Relaxed structures from a DFT study of the coincidence interface of Rh(111) with O-terminated α-quartz SiO2(0001)

They can include metastable forms and reference structures, such as a clean host or a free molecule. Learned potentials proposed many of the starting structures, and made any amorphous part.

A slab (O48Rh92Si20, net moment 7.5 μB), relaxed in r2SCAN with the first 25 atoms held:
160
Lattice="9.4058 2.3273 0 -6.7184 6.982 0 0 0 36.9532" pbc="T T F"
Si 6.759 2.801 16.713
Si -1.368 5.138 16.661
Si 3.538 5.823 16.665
Si 2.086 1.313 16.811
O 3.373 4.377 17.349
O -1.417 3.805 17.547
O 6.399 4.162 17.475
O -1.533 6.417 17.691
O -4.511 6.906 17.686
O 1.36 2.375 17.847
O -0.164 8.589 17.816
O 3.611 6.901 17.917
Rh -2.983 6.443 19.162
Rh 3.714 4.147 19.338
Rh -0.254 1.803 19.432
Rh 5.121 1.808 19.418
Rh 1.062 4.144 19.448
Rh 6.403 4.155 19.427
Rh -0.327 6.392 19.423
Rh 5.032 6.444 19.438
Rh -5.687 6.505 19.42
Rh 1.053 8.769 19.44
Rh 2.431 1.874 19.54
Rh -1.655 4.065 19.468
Rh 2.333 6.461 19.461
Rh 6.495 1.703 6.439
Rh -1.597 6.227 6.384
Rh 3.786 1.556 6.483
Rh -2.913 3.967 6.48
Rh -1.625 1.718 6.703
Rh 5.044 3.917 6.654
Rh 3.776 6.315 6.695
Rh 1.056 6.403 6.68
Rh 2.38 8.545 6.745
Rh -4.24 6.257 6.832
Rh 1.063 1.565 6.863
Rh -0.233 3.982 6.894
Rh 2.391 3.9 7.14
O 4.883 1.413 8.177
O 5.556 5.946 8.181
O 0.395 0.223 8.282
O 3.986 3.799 8.391
O 0.967 4.213 8.517
O -1.597 1.944 8.632
O -3.732 6.167 8.81
Rh -1.715 6.546 8.843
O 0.305 6.787 8.794
Si 4.374 2.518 9.32
Si -0.507 1.049 9.408
Si -3.568 4.623 9.396
Si 1.071 5.548 9.493
O 2.584 5.965 9.86
O -1.994 4.761 9.958
O 3.219 1.847 10.213
O 0.608 1.869 10.238
O 5.596 2.963 10.24
O 8.152 2.403 10.476
O 5.003 6.468 10.674
O 0.394 5.078 10.893
Si 1.908 1.588 11.142
Si 3.511 6.081 11.179
Si 6.742 2.471 11.265
Si -1.096 4.725 11.369
O -4.859 7.074 11.762
O -0.385 7.993 11.797
O -1.231 3.253 11.954
O 3.482 4.686 11.98
O 3.049 7.261 12.167
O 1.93 2.609 12.378
O -1.58 5.825 12.448
O 6.762 3.485 12.515
Si -5.623 6.181 12.895
Si -2.063 2.523 13.138
Si 2.616 3.874 13.089
Si -0.977 7.208 13.083
O 9.312 2.326 13.632
O -3.25 3.493 13.588
O 1.432 4.757 13.718
O -2.182 8.008 13.796
O -4.566 5.682 13.998
O 0.222 6.989 14.137
O 3.599 3.416 14.271
O -1.081 2.258 14.388
Si -3.7 4.54 14.736
Si -0.293 0.95 14.928
Si 4.359 2.168 14.95
Si 1.041 5.809 14.881
O 5.822 2.628 15.409
O 1.175 1.281 15.479
O -2.45 5.254 15.46
O 2.358 6.315 15.649
O 4.888 6.025 15.816
O 0.09 5.146 15.978
O 8.274 2.636 16.142
O 3.562 1.636 16.244
Rh 5.072 3.373 21.545
Rh 7.77 3.383 21.549
Rh 1.029 5.69 21.544
Rh 1.054 1.027 21.62
Rh 3.756 1.038 21.556
Rh -3.015 3.372 21.561
Rh -0.313 3.372 21.619
Rh 2.403 3.378 21.626
Rh -4.314 5.7 21.574
Rh -1.671 5.693 21.563
Rh 3.725 5.69 21.625
Rh -0.295 8.008 21.631
Rh 2.403 8.036 21.561
Rh -1.638 2.57 23.779
Rh 1.048 2.577 23.792
Rh 3.739 2.573 23.762
Rh 6.427 2.574 23.786
Rh 9.106 2.57 23.76
Rh -2.989 4.915 23.756
Rh -0.309 4.896 23.792
Rh 2.389 4.908 23.787
Rh 5.077 4.9 23.769
Rh -4.327 7.229 23.77
Rh -1.63 7.23 23.795
Rh 1.041 7.223 23.778
Rh 3.733 7.226 23.8
Rh -0.298 1.8 25.986
Rh 2.393 1.798 25.988
Rh 5.078 1.796 25.992
Rh -1.645 4.125 25.984
Rh 1.041 4.128 25.992
Rh 3.734 4.122 25.98
Rh 6.418 4.126 25.979
Rh -2.986 6.449 25.983
Rh -5.671 6.454 25.986
Rh -0.299 6.455 25.996
Rh 2.394 6.456 25.989
Rh 5.075 6.452 25.988
Rh 1.044 8.784 25.987
Rh 1.046 1.027 28.161
Rh 3.733 1.023 28.162
Rh -2.985 3.354 28.157
Rh -0.3 3.352 28.176
Rh 2.39 3.355 28.165
Rh 5.076 3.354 28.161
Rh 7.763 3.353 28.166
Rh -4.33 5.679 28.169
Rh -1.641 5.679 28.168
Rh 1.048 5.683 28.163
Rh 3.734 5.677 28.176
Rh -0.296 8.008 28.184
Rh 2.389 8.01 28.163
Rh -1.642 2.577 30.321
Rh 1.046 2.58 30.321
Rh 3.732 2.576 30.317
Rh 6.419 2.581 30.324
Rh 9.109 2.58 30.316
Rh -2.987 4.908 30.318
Rh -0.3 4.902 30.322
Rh 2.391 4.906 30.321
Rh 5.078 4.904 30.32
Rh -4.329 7.232 30.318
Rh -1.642 7.233 30.323
Rh 1.046 7.234 30.322
Rh 3.733 7.233 30.323

A slab (O48Rh91Si20), relaxed in r2SCAN with the first 25 atoms held:
159
Lattice="9.4058 2.3273 0 -6.7184 6.982 0 0 0 37.3141" pbc="T T F"
Si -1.368 5.138 14.92
Si 3.538 5.823 14.924
Si 6.759 2.801 14.972
Si 2.086 1.313 15.07
O 3.373 4.377 15.607
O 6.399 4.162 15.734
O -1.417 3.805 15.805
O -1.533 6.417 15.95
O -4.511 6.906 15.945
O 1.36 2.375 16.106
O -0.164 8.589 16.075
O 3.611 6.901 16.176
Rh -2.983 6.443 17.421
Rh 3.714 4.147 17.596
Rh -0.254 1.803 17.691
Rh 5.121 1.808 17.677
Rh -1.655 4.065 17.727
Rh 1.062 4.144 17.707
Rh 6.403 4.155 17.686
Rh -0.327 6.392 17.682
Rh 5.032 6.444 17.696
Rh -5.687 6.505 17.679
Rh 2.333 6.461 17.72
Rh 1.053 8.769 17.699
Rh 2.431 1.874 17.799
O -0.992 1.515 6.283
O 3.752 2.564 6.287
O -4.157 4.904 6.306
O 0.387 6.102 6.259
O 3.195 3.738 7.236
O -1.507 2.642 7.311
O -4.706 6.049 7.293
O -0.059 7.267 7.278
Si -0.585 1.412 7.846
Si 0.862 6.034 7.803
Si 4.126 2.56 7.862
Si -3.804 4.831 7.883
O 2.371 6.277 8.253
O 0.901 1.686 8.352
O 5.586 2.907 8.395
O -2.35 5.133 8.454
O 8.158 2.643 8.827
O 3.46 1.51 8.889
O 0.231 5.003 8.867
O 4.899 6.104 8.88
Si 1.973 1.363 9.509
Si 6.692 2.545 9.508
Si 3.396 5.96 9.455
Si -1.219 4.815 9.551
O -1.294 3.298 10.114
O 3.217 4.478 10.078
O -4.932 6.85 10.085
O -0.266 8.049 10.096
O 1.788 2.401 10.741
O 6.606 3.581 10.745
O 3.127 7.01 10.656
O -1.408 5.824 10.801
Si -2.098 2.581 11.329
Si 2.479 3.738 11.324
Si -5.676 6.042 11.275
Si -0.884 7.245 11.358
O -3.244 3.577 11.843
O 2.532 9.229 11.927
O 1.357 4.685 11.983
O -2.123 8.01 12.06
O -4.619 5.714 12.438
O 0.3 7.034 12.439
O 3.556 3.384 12.473
O -1.089 2.246 12.553
Si -3.703 4.543 13.045
Si 1.046 5.783 13.13
Si -0.313 0.958 13.159
Si 4.353 2.175 13.187
O 1.146 1.297 13.749
O 5.796 2.665 13.684
O -2.451 5.266 13.746
O 2.384 6.271 13.88
O 4.923 5.984 14.123
O 0.097 5.16 14.259
O 8.266 2.673 14.403
O 3.553 1.638 14.488
Rh 3.756 1.038 19.816
Rh -3.015 3.372 19.82
Rh 5.073 3.372 19.805
Rh 7.769 3.383 19.808
Rh -4.314 5.701 19.832
Rh -1.671 5.693 19.822
Rh 1.029 5.689 19.804
Rh 2.403 8.036 19.821
Rh 1.054 1.026 19.879
Rh -0.313 3.372 19.876
Rh 2.403 3.377 19.883
Rh 3.726 5.69 19.883
Rh -0.295 8.008 19.888
Rh -1.639 2.57 22.038
Rh 3.739 2.573 22.02
Rh 6.426 2.573 22.046
Rh 9.105 2.569 22.018
Rh -2.989 4.914 22.014
Rh -0.309 4.898 22.05
Rh 2.388 4.908 22.044
Rh 5.077 4.899 22.028
Rh -4.327 7.228 22.028
Rh 1.042 7.222 22.036
Rh 1.048 2.577 22.05
Rh -1.63 7.229 22.055
Rh 3.732 7.225 22.06
Rh -0.297 1.797 24.234
Rh 2.394 1.796 24.237
Rh 5.075 1.797 24.241
Rh -1.648 4.124 24.233
Rh 1.043 4.128 24.24
Rh 3.735 4.12 24.228
Rh 6.419 4.126 24.23
Rh -2.986 6.45 24.232
Rh -5.671 6.454 24.235
Rh -0.298 6.451 24.244
Rh 2.392 6.455 24.238
Rh 5.078 6.451 24.237
Rh 1.047 8.784 24.235
Rh 1.045 1.029 26.437
Rh 3.735 1.023 26.438
Rh 7.763 3.35 26.44
Rh -2.984 3.355 26.433
Rh -0.298 3.351 26.449
Rh 2.389 3.355 26.439
Rh 5.074 3.352 26.437
Rh -4.332 5.678 26.444
Rh -1.637 5.68 26.442
Rh 1.046 5.682 26.439
Rh 3.734 5.679 26.449
Rh 2.39 8.009 26.438
Rh -0.298 8.008 26.455
Rh -1.645 2.576 28.619
Rh 1.048 2.576 28.619
Rh 3.733 2.575 28.616
Rh 6.42 2.58 28.623
Rh 9.109 2.578 28.614
Rh -2.986 4.903 28.616
Rh -0.298 4.904 28.621
Rh 2.389 4.903 28.618
Rh 5.079 4.902 28.619
Rh -4.328 7.232 28.617
Rh -1.644 7.23 28.621
Rh 1.049 7.23 28.62
Rh 3.733 7.232 28.623
Rh -0.296 1.8 30.768
Rh 2.388 1.801 30.769
Rh 5.078 1.8 30.77
Rh -1.644 4.129 30.771
Rh 1.046 4.129 30.77
Rh 3.733 4.126 30.77
Rh 6.421 4.128 30.772
Rh -5.674 6.453 30.769
Rh -2.983 6.456 30.769
Rh -0.298 6.453 30.772
Rh 2.389 6.456 30.771
Rh 5.077 6.454 30.771
Rh 1.047 8.784 30.77

A slab (O48Rh91Si20), relaxed in r2SCAN with the first 25 atoms held:
159
Lattice="9.4058 2.3273 0 -6.7184 6.982 0 0 0 37.2874" pbc="T T F"
Si 6.759 2.801 14.946
Si -1.368 5.138 14.893
Si 3.538 5.823 14.897
Si 2.086 1.313 15.043
O 3.373 4.377 15.581
O 6.399 4.162 15.707
O -1.417 3.805 15.779
O -1.533 6.417 15.923
O -4.511 6.906 15.918
O -0.164 8.589 16.048
O 1.36 2.375 16.079
O 3.611 6.901 16.149
Rh -2.983 6.443 17.394
Rh 3.714 4.147 17.57
Rh -0.254 1.803 17.664
Rh 5.121 1.808 17.65
Rh -1.655 4.065 17.7
Rh 1.062 4.144 17.68
Rh 6.403 4.155 17.659
Rh -0.327 6.392 17.655
Rh 5.032 6.444 17.67
Rh -5.687 6.505 17.652
Rh 2.333 6.461 17.693
Rh 1.053 8.769 17.672
Rh 2.431 1.874 17.772
O 0.391 6.105 6.227
O -0.988 1.507 6.253
O 3.749 2.565 6.261
O -4.166 4.913 6.281
O 3.193 3.738 7.21
O -0.059 7.266 7.249
O -1.506 2.635 7.277
O -4.712 6.054 7.274
Si -0.583 1.408 7.817
Si 4.124 2.56 7.836
Si 0.861 6.032 7.773
Si -3.808 4.834 7.857
O 2.368 6.276 8.228
O 0.9 1.685 8.325
O 5.586 2.906 8.366
O -2.352 5.133 8.424
O 8.157 2.642 8.799
O 0.228 4.998 8.833
O 3.459 1.511 8.864
O 4.897 6.103 8.852
Si 3.394 5.958 9.428
Si 1.972 1.363 9.483
Si 6.692 2.545 9.48
Si -1.22 4.813 9.52
O -1.297 3.297 10.083
O 3.216 4.476 10.051
O -4.932 6.85 10.059
O -0.268 8.048 10.067
O 3.127 7.009 10.629
O 1.785 2.4 10.715
O 6.605 3.58 10.718
O -1.406 5.823 10.771
Si -5.677 6.041 11.249
Si -2.099 2.58 11.3
Si 2.479 3.736 11.297
Si -0.884 7.243 11.33
O -3.244 3.576 11.816
O 2.532 9.227 11.902
O 1.358 4.684 11.957
O -2.122 8.007 12.034
O 3.557 3.381 12.445
O -4.619 5.713 12.412
O 0.3 7.033 12.411
O -1.088 2.245 12.523
Si -3.703 4.542 13.018
Si -0.313 0.958 13.132
Si 1.047 5.783 13.103
Si 4.354 2.173 13.16
O 1.147 1.297 13.722
O 5.797 2.664 13.657
O -2.451 5.266 13.719
O 2.384 6.271 13.854
O 4.923 5.983 14.096
O 0.097 5.161 14.232
O 8.267 2.675 14.376
O 3.553 1.638 14.461
Rh 3.756 1.038 19.79
Rh -3.015 3.373 19.794
Rh -0.313 3.372 19.85
Rh 5.073 3.372 19.778
Rh 7.769 3.383 19.781
Rh -4.314 5.701 19.806
Rh -1.671 5.694 19.796
Rh 1.029 5.689 19.777
Rh 2.403 8.036 19.794
Rh 1.054 1.026 19.852
Rh 2.403 3.377 19.857
Rh 3.726 5.69 19.856
Rh -0.295 8.008 19.862
Rh -1.639 2.57 22.011
Rh 1.048 2.577 22.024
Rh 3.739 2.573 21.993
Rh 6.426 2.574 22.019
Rh 9.105 2.569 21.991
Rh -2.989 4.914 21.987
Rh -0.309 4.898 22.023
Rh 2.388 4.908 22.018
Rh 5.077 4.9 22.001
Rh -4.327 7.228 22.001
Rh -1.63 7.229 22.028
Rh 1.042 7.222 22.01
Rh 3.732 7.226 22.033
Rh -0.297 1.798 24.207
Rh 2.394 1.796 24.21
Rh 5.075 1.797 24.214
Rh -1.648 4.124 24.206
Rh 1.043 4.128 24.213
Rh 3.735 4.12 24.201
Rh 6.419 4.126 24.203
Rh -2.986 6.45 24.206
Rh -5.671 6.454 24.208
Rh -0.298 6.451 24.218
Rh 2.392 6.455 24.212
Rh 5.078 6.451 24.21
Rh 1.047 8.785 24.209
Rh 1.045 1.029 26.41
Rh 3.735 1.023 26.411
Rh 7.763 3.35 26.414
Rh -2.984 3.355 26.406
Rh -0.298 3.352 26.422
Rh 2.389 3.355 26.413
Rh 5.074 3.353 26.41
Rh -4.332 5.678 26.417
Rh -1.637 5.68 26.416
Rh 1.046 5.682 26.412
Rh 3.734 5.679 26.422
Rh -0.297 8.009 26.429
Rh 2.39 8.009 26.412
Rh -1.644 2.576 28.592
Rh 1.048 2.576 28.592
Rh 3.733 2.575 28.59
Rh 6.42 2.58 28.596
Rh 9.109 2.578 28.587
Rh -2.986 4.903 28.589
Rh -0.298 4.904 28.594
Rh 2.39 4.903 28.591
Rh 5.08 4.903 28.592
Rh -4.328 7.232 28.59
Rh -1.644 7.23 28.594
Rh 1.049 7.23 28.593
Rh 3.733 7.232 28.596
Rh -0.296 1.8 30.742
Rh 2.388 1.802 30.742
Rh 5.078 1.8 30.744
Rh -1.643 4.129 30.744
Rh 1.047 4.129 30.744
Rh 3.733 4.126 30.743
Rh 6.421 4.129 30.745
Rh -5.674 6.454 30.742
Rh -2.983 6.456 30.743
Rh -0.298 6.453 30.745
Rh 2.389 6.456 30.744
Rh 5.077 6.455 30.745
Rh 1.047 8.784 30.743
